Relaxed structures from a DFT study of these cases:
- an O vacancy with added 2 H near the interface of amorphous HfO2 on amorphous InGa3Zn2O8
- an O vacancy near the interface of amorphous HfO2 on amorphous InGa3Zn2O8

They can include metastable forms and reference structures, such as a clean host or a free molecule. Learned potentials proposed many of the starting structures, and made any amorphous part.

A periodic cell (Ga30H2Hf40In10O159Zn20, charge +4), relaxed in r2SCAN:
261
Lattice="11 0 0 0 11 0 0 0 25.96" pbc="T T T"
Ga 0.831 4.854 0.242
O 0.633 1.341 0.344
Ga 1.82 9.354 0.547
O 4.435 5.832 0.594
O 4.301 0.025 0.651
O 0.613 7.981 0.775
O 3.486 8.501 0.871
Zn 4.81 1.926 1.044
O 10.254 5.824 0.968
In 9.737 2.431 1.097
O 7.672 9.981 1.331
O 1.839 5.484 1.704
Zn 7.281 0.845 1.758
O 7.133 5.801 1.775
Zn 7.061 7.949 1.809
In 9.764 9.838 1.857
O 1.012 10.355 1.917
Ga 1.41 1.283 2.118
Ga 4.503 9.771 2.085
O 3.163 2.023 2.172
O 6.306 2.516 2.207
Ga 0.548 6.773 2.294
O 9.03 7.786 2.272
O 0.592 3.021 2.364
In 3.511 6.738 2.412
O 9.336 0.875 2.506
Ga 8.91 5.6 2.518
O 8.924 3.716 2.564
Zn 5.978 4.408 2.628
Zn 2.639 3.822 2.713
O 5.229 8.057 2.85
O 5.756 0.005 3.007
O 1.764 7.859 3.131
O 4.247 4.888 3.368
O 3.333 10.168 3.451
O 10.606 5.804 3.566
Zn 4.072 0.994 3.69
Ga 1.524 9.648 3.723
Zn 7.806 2.69 3.752
Ga 0.162 4.058 3.876
O 10.316 9.613 3.983
O 1.191 0.738 4.057
O 8.194 6.052 4.27
In 10.125 0.749 4.538
In 9.08 7.929 4.48
Ga 6.746 10.61 4.478
O 1.898 4.236 4.572
Ga 5.453 7.85 4.708
O 7.118 8.848 4.669
O 8.034 0.957 4.949
O 6.543 3.647 4.859
O 3.481 6.871 4.876
O 10.199 2.95 5.008
Ga 3.46 5.029 5.173
O 3.731 1.946 5.258
Ga 7.236 5.185 5.527
O 1.638 9.305 5.592
O 5.91 6.413 5.719
O 5.915 0.177 6.015
In 1.963 1.191 6.003
Zn 5.126 2.895 6.104
Ga 2.774 8.004 6.117
O 4.594 8.647 6.357
O 9.738 7.871 6.459
O 10.843 0.287 6.564
Zn 0.03 9.276 6.678
Ga 7.479 1.034 6.8
Ga 10.479 3.349 6.782
O 4.121 4.491 6.839
Ga 4.774 10.321 7.138
O 7.94 5.141 7.248
O 1.107 2.624 7.268
O 10.537 5.098 7.28
Zn 5.665 7.18 7.423
O 3.073 10.978 7.407
O 6.353 2.32 7.52
O 9.132 2.264 7.569
Ga 9.136 6.565 7.602
O 2.071 7.404 7.716
O 8.344 10.698 7.812
Ga 9.962 0.583 8.216
Zn 0.964 5.843 8.197
O 7.406 7.574 8.278
In 7.741 3.557 8.641
O 0.421 9.784 8.662
O 5.798 10.357 8.662
Ga 4.247 4.601 8.765
O 4.586 6.575 8.921
Ga 7.482 9.355 8.879
Ga 2.232 10.269 8.889
Zn 1.812 2.552 8.975
Zn 5.488 1.478 9.156
O 3.818 2.804 9.159
O 10.224 6.851 9.194
Ga 2.877 7.334 9.451
O 2.386 5.402 9.55
O 3.497 9.119 9.598
O 6.072 4.535 9.674
O 2.009 0.713 9.969
O 7.219 1.962 10.02
Ga 10.754 8.628 9.985
O 9.944 0.976 10.052
O 8.984 9.24 10.134
In 6.349 6.592 10.219
O 8.886 4.118 10.448
O 6.474 8.793 10.546
O 1.364 7.791 10.616
O 1.112 3.053 10.701
Ga 9.594 5.836 10.655
Ga 4.903 9.848 10.676
O 4.932 0.679 10.852
Ga 8.328 0.885 10.996
Zn 0.539 0.395 11.127
In 3.358 1.94 11.194
O 8.18 6.777 11.248
Ga 1.838 4.702 11.277
Zn 7.1 3.445 11.431
O 0.05 5.295 11.638
O 3.521 3.984 11.687
Ga 8.014 8.685 11.707
In 10.229 3.114 11.909
O 5.119 6.636 11.932
O 0.107 9.581 11.876
O 8.008 10.583 12.274
O 4.566 9.344 12.42
O 8.181 2.074 12.502
Ga 1.128 8.035 12.498
Ga 4.663 5.035 12.566
O 10.826 1.247 12.769
O 2.693 0.875 12.866
O 2.175 6.335 12.882
O 6.175 4.045 12.967
Zn 5.706 8.018 13.231
Zn 10.014 10.407 13.234
O 1.297 3.651 13.29
O 10.59 7.334 13.368
O 7.614 8.202 13.451
Zn 3.401 10.199 13.548
O 9.742 4.182 13.733
Hf 0.333 5.474 13.792
Hf 1.403 1.838 14.017
Hf 7.402 0.846 14.068
O 2.063 8.613 14.113
O 4.341 5.186 14.471
Zn 8.895 7.251 14.494
Hf 3.168 6.886 14.719
O 5.654 2.007 14.773
O 8.877 10.661 14.788
Hf 5.873 3.998 14.975
O 4.945 7.861 15.068
O 0.56 10.972 15.128
O 6.101 10.586 15.235
O 8.38 2.119 15.334
O 7.522 5.036 15.342
O 1.693 5.613 15.38
O 2.847 2.212 15.488
O 3.323 10.46 15.48
O 0.11 2.418 15.611
O 10.138 5.903 15.583
Hf 9.405 3.911 15.727
Hf 9.902 0.823 16.099
Hf 4.541 0.9 16.099
Hf 1.548 9.506 16.069
O 7.822 7.639 16.255
Hf 6.122 8.95 16.378
O 2.591 7.634 16.641
O 10.91 8.161 16.649
Hf 0.662 6.309 17.006
Hf 1.767 2.926 17.052
O 0.117 4.181 17.154
O 5.708 4.221 17.19
Hf 7.233 5.845 17.254
O 10.107 10.426 17.536
O 5.963 1.166 17.562
O 8.574 4.399 17.555
O 5.468 7.058 17.722
Hf 9.142 8.548 17.783
O 4.884 9.717 17.795
O 9.525 1.921 17.866
O 3.546 1.986 17.858
H 3.286 5.154 17.923
O 7.47 9.714 17.858
O 2.223 10.06 17.866
O 2.362 4.866 17.992
O 1.065 1.646 18.359
H 5.105 6.612 18.532
Hf 3.483 8.309 18.469
Hf 5.335 2.784 18.681
O 8.268 6.872 18.665
Hf 10.041 3.721 18.909
O 10.774 5.868 18.879
O 1.602 7.654 19.087
Hf 10.1 0.509 19.253
Hf 2.695 0.552 19.319
Hf 6.481 10.99 19.254
O 10.077 8.534 19.563
O 6.981 2.203 19.729
O 3.819 6.479 19.651
O 4.673 1.014 19.942
Hf 1.684 5.752 19.984
O 8.739 4.584 20.145
O 3.27 9.573 20.111
O 8.386 10.879 20.117
O 0.755 3.94 20.188
O 0.812 10.901 20.201
O 4.608 3.704 20.327
Hf 9.408 6.536 20.445
O 9.904 2.172 20.459
Hf 0.868 8.884 20.637
O 6.158 9.831 20.94
O 2.435 1.845 20.991
Hf 7.603 3.314 21.34
O 0.34 6.845 21.292
O 8.058 7.749 21.309
Hf 4.568 5.448 21.442
Hf 0.585 2.374 21.558
O 6.584 5.02 21.777
O 2.517 5.601 21.777
Hf 8.132 9.684 21.847
Hf 4.359 9.149 21.906
Hf 4.237 2.084 22.013
O 5.261 7.288 22.042
O 10.299 9.55 21.955
O 2.263 8.481 22.142
O 9.072 5.682 22.402
O 4.216 0.078 22.501
O 6.227 2.218 22.489
O 4.183 4.025 22.921
O 8.673 2.881 22.977
Hf 7.254 6.712 22.956
O 0.451 3.564 23.104
O 0.468 0.984 23.179
Hf 1.555 6.822 23.157
O 7.271 8.722 23.504
O 8.705 10.799 23.516
Hf 10.695 10.215 23.817
O 3.15 1.78 23.983
Hf 9.589 4.471 23.957
O 0.246 8.236 23.976
O 4.284 9.03 23.997
O 3.125 6.43 24.3
Hf 7.103 2.212 24.447
O 5.817 5.973 24.399
O 6.067 0.332 24.65
O 0.281 5.831 24.552
Hf 3.907 10.945 24.587
Hf 1.25 2.246 24.66
O 8.505 6.455 24.708
Hf 4.125 4.527 24.897
O 1.893 10.303 24.932
O 7.998 3.922 25.139
Hf 7.502 10.009 25.19
Hf 4.654 7.513 25.317
O 5.4 3.017 25.408
O 10.652 3.507 25.515
O 2.302 3.87 25.478
Hf 10.144 7.389 25.469
O 9.615 9.451 25.558
O 8.213 1.252 25.871
Zn 7.099 5.459 25.874
O 6.34 8.369 25.944

A periodic cell (Ga30H2Hf40In10O159Zn20, charge +3, net moment 1 μB), relaxed in r2SCAN:
261
Lattice="11 0 0 0 11 0 0 0 25.96" pbc="T T T"
O 0.655 1.333 0.33
Ga 0.848 4.841 0.251
Ga 1.841 9.353 0.547
O 4.316 0.02 0.64
O 4.443 5.839 0.59
O 0.641 7.973 0.763
O 3.506 8.499 0.851
O 10.277 5.819 0.951
Zn 4.841 1.912 1.068
In 9.752 2.43 1.092
O 7.697 9.981 1.317
O 1.86 5.485 1.699
Zn 7.311 0.841 1.777
O 7.134 5.795 1.782
Zn 7.073 7.946 1.808
In 9.784 9.834 1.853
O 1.026 10.354 1.905
Ga 1.423 1.282 2.116
Ga 4.517 9.77 2.082
O 3.177 2.018 2.162
O 6.347 2.509 2.194
O 0.605 3.027 2.34
Ga 0.568 6.773 2.291
O 9.043 7.779 2.255
In 3.527 6.736 2.43
O 9.353 0.876 2.499
Ga 8.919 5.617 2.515
O 8.953 3.731 2.551
Zn 2.653 3.812 2.721
Zn 6.012 4.385 2.705
O 5.241 8.06 2.84
O 5.765 0.002 2.998
O 1.781 7.869 3.112
O 4.248 4.883 3.367
O 3.34 10.169 3.439
O 10.617 5.812 3.554
Zn 4.079 0.987 3.696
Ga 1.531 9.652 3.725
Zn 7.874 2.697 3.776
Ga 0.153 4.055 3.86
O 1.2 0.748 4.044
O 10.334 9.609 3.967
O 8.207 6.059 4.267
In 10.134 0.737 4.548
In 9.09 7.936 4.483
Ga 6.751 10.621 4.481
O 1.888 4.227 4.56
Ga 5.462 7.87 4.708
O 7.127 8.857 4.652
O 6.549 3.676 4.808
O 8.038 0.965 4.947
O 3.47 6.865 4.869
O 10.172 2.958 4.991
O 3.739 1.983 5.232
Ga 3.447 5.025 5.174
Ga 7.239 5.202 5.524
O 1.632 9.297 5.584
O 5.909 6.425 5.708
O 5.911 0.182 6.015
In 1.968 1.242 5.997
Zn 5.139 2.917 6.089
Ga 2.768 7.999 6.116
O 4.587 8.656 6.346
O 9.728 7.889 6.465
O 10.851 0.306 6.566
Zn 0.03 9.287 6.681
Ga 7.478 1.044 6.806
Ga 10.455 3.364 6.773
O 4.122 4.5 6.834
Ga 4.759 10.331 7.136
O 1.104 2.682 7.249
O 7.916 5.151 7.25
O 10.512 5.12 7.256
O 3.06 0.004 7.392
Zn 5.651 7.182 7.419
O 6.344 2.335 7.509
O 9.124 2.27 7.571
Ga 9.119 6.577 7.604
O 2.048 7.407 7.709
O 8.336 10.704 7.812
Ga 9.957 0.584 8.227
Zn 0.945 5.842 8.186
O 7.389 7.584 8.279
In 7.728 3.568 8.647
O 0.387 9.8 8.661
O 5.779 10.37 8.668
Ga 4.227 4.608 8.764
O 4.567 6.58 8.916
Ga 7.466 9.366 8.88
Ga 2.203 10.291 8.868
Zn 1.768 2.568 8.974
Zn 5.456 1.502 9.151
O 3.787 2.813 9.156
O 10.203 6.854 9.201
Ga 2.855 7.348 9.445
O 2.362 5.415 9.551
O 3.471 9.134 9.559
O 6.048 4.533 9.698
O 1.967 0.725 9.959
O 7.188 1.972 10.017
Ga 10.726 8.633 9.98
O 9.915 0.992 10.069
O 8.959 9.251 10.14
In 6.332 6.598 10.212
O 8.857 4.125 10.467
O 1.341 7.81 10.618
O 6.446 8.799 10.552
Ga 4.876 9.867 10.638
O 1.095 3.066 10.714
Ga 9.566 5.845 10.661
O 4.903 0.695 10.854
Ga 8.288 0.894 10.997
Zn 0.509 0.398 11.139
In 3.318 1.951 11.183
Ga 1.816 4.726 11.272
O 8.157 6.79 11.265
Zn 7.058 3.461 11.432
O 0.021 5.294 11.649
O 3.486 3.987 11.71
Ga 7.988 8.696 11.712
In 10.197 3.117 11.914
O 5.096 6.624 11.926
O 0.064 9.59 11.887
O 7.975 10.592 12.282
O 4.484 9.331 12.364
O 8.124 2.083 12.508
Ga 1.079 8.043 12.492
Ga 4.644 5.03 12.571
O 10.783 1.255 12.786
O 2.641 0.887 12.85
O 2.137 6.333 12.869
O 6.15 4.041 13.008
Zn 5.667 8.046 13.172
Zn 9.948 10.429 13.225
O 1.252 3.644 13.322
O 10.553 7.328 13.373
O 7.572 8.219 13.463
Zn 3.364 10.212 13.509
O 9.689 4.195 13.754
Hf 0.299 5.464 13.795
Hf 1.369 1.83 14.034
Hf 7.346 0.879 14.075
O 2.004 8.616 14.103
O 4.298 5.193 14.481
Zn 8.873 7.265 14.48
Hf 3.137 6.906 14.681
O 5.614 2.027 14.84
O 8.816 10.688 14.797
Hf 5.821 4.014 15.002
O 4.897 7.901 14.987
O 0.494 10.975 15.136
O 6.042 10.599 15.182
O 8.332 2.149 15.353
O 7.449 5.069 15.406
O 1.669 5.627 15.374
O 3.238 10.485 15.427
O 2.8 2.189 15.523
O 0.066 2.422 15.628
O 10.116 5.913 15.592
Hf 9.333 3.95 15.749
Hf 1.516 9.519 16.045
Hf 4.55 0.81 16.14
Hf 9.848 0.844 16.096
O 7.848 7.653 16.261
Hf 6.12 8.905 16.333
O 2.578 7.649 16.607
O 10.889 8.167 16.67
Hf 0.64 6.314 16.987
Hf 1.726 2.896 17.061
O 0.085 4.183 17.163
O 5.613 4.314 17.277
Hf 7.123 5.937 17.312
O 10.066 10.44 17.54
O 6.009 1.225 17.576
O 8.514 4.453 17.589
O 5.429 7.308 17.63
O 4.809 9.906 17.59
H 3.277 5.085 17.727
Hf 9.121 8.565 17.796
O 9.512 1.938 17.881
O 3.537 1.983 17.895
O 7.43 9.722 17.866
O 2.214 10.045 17.857
O 2.37 4.839 17.963
Hf 3.605 8.352 18.327
O 1.054 1.595 18.373
Hf 5.324 2.792 18.691
O 8.236 6.904 18.701
Hf 9.993 3.736 18.898
O 10.785 5.878 18.884
H 4.598 6.103 18.959
O 1.747 7.599 19.099
Hf 10.175 0.524 19.24
Hf 6.555 0.051 19.26
Hf 2.737 0.523 19.315
O 10.131 8.508 19.547
O 3.957 6.387 19.632
O 7.006 2.203 19.737
O 4.707 1.025 19.96
Hf 1.693 5.696 19.956
O 3.404 9.544 20.048
O 8.453 10.88 20.105
O 0.759 3.916 20.151
O 8.745 4.602 20.183
O 0.872 10.868 20.21
O 4.662 3.718 20.378
O 9.91 2.174 20.468
Hf 9.433 6.546 20.452
Hf 0.927 8.844 20.59
O 6.217 9.859 20.935
O 2.461 1.845 20.983
O 0.384 6.821 21.275
O 8.086 7.753 21.316
Hf 7.642 3.285 21.355
Hf 0.607 2.368 21.554
Hf 4.636 5.381 21.584
O 2.574 5.623 21.723
Hf 8.183 9.691 21.839
O 6.647 4.989 21.856
Hf 4.421 9.138 21.874
O 10.343 9.526 21.943
Hf 4.261 2.046 22.018
O 5.302 7.276 22.026
O 2.312 8.473 22.102
O 9.134 5.716 22.42
O 4.241 0.057 22.49
O 6.254 2.204 22.495
O 8.712 2.875 22.988
O 4.193 3.98 22.975
Hf 7.307 6.723 22.977
O 0.491 3.569 23.087
Hf 1.589 6.819 23.137
O 0.493 0.983 23.164
O 7.308 8.73 23.499
O 8.749 10.799 23.5
Hf 10.739 10.201 23.8
O 3.17 1.748 23.978
Hf 9.619 4.473 23.962
O 0.298 8.224 23.963
O 4.312 9.014 23.976
O 3.168 6.408 24.262
O 5.841 5.97 24.394
Hf 7.12 2.212 24.458
O 0.32 5.822 24.542
O 6.09 0.326 24.639
Hf 3.929 10.921 24.585
Hf 1.276 2.234 24.655
O 8.53 6.451 24.721
O 1.911 10.289 24.917
Hf 4.146 4.522 24.956
O 8.024 3.922 25.14
Hf 7.537 10.017 25.184
Hf 4.679 7.517 25.311
O 5.425 3.011 25.419
O 10.677 3.496 25.501
O 2.323 3.853 25.488
Hf 10.184 7.384 25.46
O 9.648 9.441 25.533
O 8.24 1.24 25.853
Zn 7.118 5.447 25.887
O 6.364 8.37 25.929

A periodic cell (Ga30H2Hf40In10O159Zn20, charge +3, net moment 1 μB), relaxed in r2SCAN:
261
Lattice="11 0 0 0 11 0 0 0 25.96" pbc="T T T"
Ga 0.829 4.83 0.277
O 0.626 1.326 0.35
O 4.421 5.844 0.61
Ga 1.83 9.347 0.558
O 4.306 0.018 0.662
O 0.624 7.973 0.778
O 3.495 8.493 0.865
O 10.262 5.814 0.969
Zn 4.831 1.91 1.085
In 9.73 2.427 1.104
O 7.687 9.972 1.325
O 1.846 5.489 1.716
Zn 7.297 0.83 1.781
O 7.125 5.794 1.791
Zn 7.069 7.944 1.81
In 9.777 9.834 1.854
O 1.019 10.351 1.914
Ga 1.41 1.284 2.124
Ga 4.51 9.761 2.092
O 3.165 2.018 2.174
O 6.34 2.505 2.212
O 0.598 3.035 2.346
Ga 0.554 6.775 2.304
O 9.04 7.781 2.264
In 3.513 6.741 2.443
O 9.34 0.871 2.51
Ga 8.91 5.615 2.523
O 8.946 3.729 2.57
Zn 2.643 3.813 2.731
Zn 6.004 4.387 2.715
O 5.238 8.057 2.849
O 5.759 10.996 3.007
O 1.766 7.868 3.131
O 4.24 4.885 3.377
O 3.334 10.16 3.45
O 10.606 5.814 3.571
Zn 4.069 0.979 3.7
Ga 1.519 9.654 3.729
Zn 7.856 2.688 3.776
Ga 0.147 4.058 3.868
O 1.194 0.749 4.047
O 10.335 9.611 3.973
O 8.194 6.072 4.268
In 9.096 7.938 4.488
Ga 6.75 10.62 4.485
In 10.131 0.739 4.554
O 1.882 4.233 4.571
Ga 5.469 7.87 4.712
O 7.132 8.858 4.664
O 6.544 3.683 4.809
O 3.466 6.872 4.879
O 8.037 0.966 4.952
O 10.184 2.952 5.001
O 3.735 1.964 5.243
Ga 3.441 5.03 5.179
Ga 7.236 5.208 5.525
O 1.642 9.323 5.595
O 5.901 6.425 5.718
O 5.914 0.185 6.019
In 1.967 1.21 6.004
Zn 5.137 2.909 6.079
Ga 2.776 8.018 6.117
O 4.595 8.664 6.35
O 9.742 7.896 6.469
O 10.853 0.301 6.573
Zn 0.044 9.29 6.704
Ga 7.482 1.041 6.808
Ga 10.485 3.36 6.778
O 4.121 4.489 6.83
Ga 4.767 10.335 7.145
O 10.523 5.12 7.248
O 7.927 5.169 7.243
O 1.125 2.664 7.257
O 3.071 0.006 7.422
Zn 5.657 7.196 7.424
O 6.356 2.346 7.497
O 9.143 2.273 7.57
Ga 9.134 6.585 7.606
O 2.061 7.439 7.719
O 8.347 10.705 7.815
Zn 0.957 5.869 8.147
Ga 9.963 0.591 8.234
O 7.394 7.594 8.29
In 7.756 3.578 8.619
Ga 4.238 4.606 8.746
O 0.418 9.811 8.682
O 5.793 10.383 8.67
O 4.57 6.578 8.914
Ga 7.481 9.377 8.892
Ga 2.231 10.288 8.905
Zn 1.803 2.52 8.976
Zn 5.477 1.498 9.137
O 3.805 2.813 9.179
O 10.225 6.865 9.198
O 2.357 5.407 9.509
Ga 2.87 7.35 9.457
O 3.503 9.135 9.594
O 6.065 4.544 9.664
O 2.025 0.721 10.012
O 7.219 1.97 9.98
Ga 10.759 8.645 10.003
O 9.919 0.977 10.075
In 6.351 6.609 10.202
O 8.986 9.248 10.151
O 8.874 4.14 10.456
O 1.372 7.811 10.636
O 6.471 8.823 10.564
O 0.992 3.041 10.661
Ga 9.583 5.857 10.655
Ga 4.898 9.88 10.674
O 4.967 0.713 10.867
Ga 8.295 0.909 11.004
Zn 0.518 0.453 11.147
In 3.381 1.946 11.218
Ga 1.741 4.663 11.163
Zn 7.047 3.473 11.345
O 8.168 6.793 11.265
O 3.414 4.012 11.684
O 0.05 5.345 11.655
Ga 8.016 8.703 11.716
O 5.062 6.715 11.875
O 0.119 9.616 11.894
In 10.164 3.134 11.959
O 8.014 10.609 12.298
O 4.528 9.406 12.418
O 8.096 2.12 12.501
Ga 4.494 5.159 12.508
Ga 1.137 8.078 12.521
O 10.811 1.281 12.812
O 6.079 4.157 12.825
O 2.713 0.946 12.923
O 2.191 6.419 12.945
Zn 5.685 8.076 13.184
Zn 10.012 10.442 13.243
O 1.243 3.672 13.302
O 10.6 7.367 13.393
O 7.595 8.227 13.46
Zn 3.401 10.249 13.595
O 9.685 4.249 13.752
Hf 0.336 5.494 13.81
Hf 7.387 0.848 14.081
Hf 1.399 1.885 14.076
O 2.041 8.687 14.163
O 4.323 5.25 14.449
Zn 8.921 7.301 14.479
Hf 3.158 6.96 14.746
O 5.641 2.081 14.751
Hf 5.881 4.061 14.755
O 8.875 10.681 14.811
O 4.929 7.953 15.003
O 0.562 0.025 15.156
O 6.063 10.657 15.232
O 8.36 2.147 15.331
O 7.433 5.075 15.393
O 1.697 5.623 15.398
O 2.837 2.325 15.545
O 3.302 10.542 15.53
O 0.07 2.469 15.625
O 10.13 5.925 15.605
Hf 9.332 3.971 15.754
Hf 9.891 0.875 16.105
Hf 4.541 0.975 16.107
Hf 1.521 9.548 16.105
O 7.87 7.69 16.242
Hf 6.135 8.957 16.373
O 2.626 7.693 16.645
O 10.955 8.153 16.685
Hf 0.691 6.262 17.039
Hf 1.751 3.031 17.134
O 10.991 4.183 17.175
O 5.458 4.371 17.31
H 4.601 4.835 17.317
Hf 7.168 6.028 17.294
O 10.184 10.447 17.528
O 5.979 1.259 17.567
O 8.427 4.423 17.586
O 5.468 7.25 17.602
Hf 9.206 8.582 17.779
O 4.941 9.836 17.827
O 7.521 9.765 17.806
O 9.477 1.914 17.891
O 3.517 1.972 17.906
O 2.247 10.051 17.904
O 2.275 4.85 18.031
O 1.042 1.68 18.425
Hf 3.612 8.316 18.393
O 8.276 6.94 18.678
Hf 5.261 2.703 18.832
Hf 9.932 3.725 18.915
O 10.75 5.873 18.904
H 4.609 6.108 19.02
O 1.738 7.574 19.112
Hf 6.507 10.958 19.211
Hf 2.671 0.541 19.33
Hf 10.136 0.512 19.258
O 10.151 8.53 19.547
O 3.998 6.457 19.686
O 6.969 2.162 19.781
Hf 1.696 5.629 19.898
O 4.657 1.025 19.975
O 3.312 9.533 20.11
O 8.415 10.83 20.081
O 0.638 3.933 20.236
O 8.68 4.612 20.183
O 0.837 10.882 20.229
O 4.626 3.745 20.431
O 9.842 2.153 20.487
Hf 9.444 6.541 20.47
Hf 0.954 8.831 20.603
O 6.176 9.835 20.917
O 2.428 1.872 21.023
O 0.366 6.846 21.29
O 8.074 7.743 21.316
Hf 7.613 3.279 21.378
Hf 0.555 2.36 21.57
Hf 4.603 5.407 21.649
O 2.546 5.596 21.707
Hf 8.167 9.681 21.837
O 6.62 4.987 21.891
Hf 4.388 9.14 21.902
O 10.319 9.527 21.947
Hf 4.211 2.058 22.085
O 5.292 7.288 22.079
O 2.302 8.456 22.153
O 9.127 5.701 22.429
O 4.223 0.059 22.516
O 6.216 2.214 22.525
O 8.685 2.87 23.008
O 4.163 3.98 23.021
Hf 7.299 6.717 22.986
O 0.46 3.55 23.118
Hf 1.561 6.788 23.125
O 0.469 0.972 23.19
O 7.297 8.725 23.504
O 8.725 10.794 23.503
Hf 10.714 10.187 23.801
O 3.151 1.746 24.007
Hf 9.603 4.466 23.98
O 0.278 8.209 23.969
O 4.294 9.018 24.003
O 3.166 6.389 24.249
O 5.832 5.961 24.417
Hf 7.099 2.21 24.477
O 0.309 5.811 24.563
Hf 3.912 10.916 24.613
O 6.073 0.323 24.657
Hf 1.247 2.225 24.674
O 8.521 6.441 24.73
O 1.899 10.288 24.935
Hf 4.119 4.518 24.994
O 8.015 3.911 25.169
Hf 7.522 10.009 25.188
Hf 4.666 7.508 25.313
O 5.408 3.008 25.446
O 10.658 3.491 25.523
O 2.302 3.838 25.52
Hf 10.173 7.378 25.468
O 9.631 9.434 25.539
O 8.224 1.231 25.867
Zn 7.107 5.442 25.897
O 6.349 8.364 25.935
